Relaxed structures: GaS on PtO2

In the stack, the two sheets are strained by up to about 3% to share a cell.

The stack (Ga6O8Pt4S6), relaxed in r2SCAN+rVV10:
24
Lattice="6.2128 0 0 -3.1064 5.3804 0 0 0 23.5598" pbc="T T F"
O 0.001 1.793 6.993
O 3.107 1.794 6.993
O -1.554 4.483 6.993
O 1.553 4.484 6.993
Pt 0 0 7.948
Pt 3.106 0 7.949
Pt -1.552 2.69 7.948
Pt 1.553 2.691 7.948
O 1.551 0.899 8.903
O 4.658 0.895 8.905
O 0.001 3.588 8.906
O 3.11 3.586 8.9
S 2.383 0.168 11.967
S -0.723 1.965 11.965
S 2.378 3.757 11.97
Ga 0.308 0.17 13.04
Ga 3.417 1.963 13.041
Ga 0.311 3.757 13.043
Ga 0.308 0.17 15.482
Ga 3.417 1.963 15.482
Ga 0.311 3.758 15.482
S 2.38 0.17 16.555
S -0.726 1.963 16.556
S 2.38 3.757 16.556
